Relaxed surfaces of AsS15Sm16 (P4/mmm)

Miller indices refer to the conventional cell with roughly a = 11.4 Å, c = 5.7 Å. A slab's termination, or an adsorbate's site, needn't be the most stable one. Unless it was free, the lattice is the bulk crystal's, which may come from another functional.

A (100) slab (AsS15Sm16), relaxed in r2SCAN with the first 16 atoms held:
32
Lattice="5.6849 0 0 0 11.3465 0 0 0 23.9897" pbc="T T F"
Sm 0 0 10.547
S 2.842 0 10.557
S 0 2.841 10.563
Sm 2.842 2.843 10.56
Sm 0 5.673 10.563
S 2.842 5.673 10.566
S 0 8.506 10.563
Sm 2.842 8.503 10.56
As 0 0 13.403
Sm 2.842 0 13.403
S 2.842 2.847 13.403
Sm 0 2.856 13.403
S 0 5.673 13.403
Sm 2.842 5.673 13.403
Sm 0 8.49 13.403
S 2.842 8.5 13.403
S 0 0 7.574
S 2.842 2.838 7.611
S 0 5.673 7.613
S 2.842 8.508 7.611
Sm 2.842 0 7.883
Sm 0 2.84 7.887
Sm 2.842 5.673 7.888
Sm 0 8.507 7.887
Sm 2.842 2.86 16.084
Sm 0 5.673 16.084
Sm 2.842 8.487 16.084
Sm 0 0 16.154
S 2.842 0 16.377
S 0 2.845 16.371
S 2.842 5.673 16.358
S 0 8.502 16.371

A (100) slab (AsS15Sm16), relaxed in r2SCAN with the first 16 atoms held:
32
Lattice="5.6849 0 0 0 11.3465 0 0 0 23.9695" pbc="T T F"
Sm 0 0 10.586
S 2.842 0 10.577
S 0 2.841 10.571
Sm 2.842 2.843 10.573
Sm 0 5.673 10.57
S 2.842 5.673 10.567
S 0 8.506 10.571
Sm 2.842 8.503 10.573
S 0 0 13.403
Sm 2.842 0 13.403
Sm 0 2.84 13.403
S 2.842 2.837 13.403
S 0 5.673 13.403
Sm 2.842 5.673 13.403
Sm 0 8.507 13.403
S 2.842 8.509 13.403
As 0 0 7.477
S 0 5.673 7.618
S 2.842 2.863 7.659
S 2.842 8.484 7.659
Sm 2.842 0 7.86
Sm 0 2.843 7.875
Sm 2.842 5.673 7.894
Sm 0 8.503 7.875
Sm 0 0 16.071
Sm 2.842 2.837 16.073
Sm 0 5.673 16.076
Sm 2.842 8.51 16.073
S 2.842 0 16.359
S 0 2.837 16.356
S 2.842 5.673 16.352
S 0 8.509 16.356
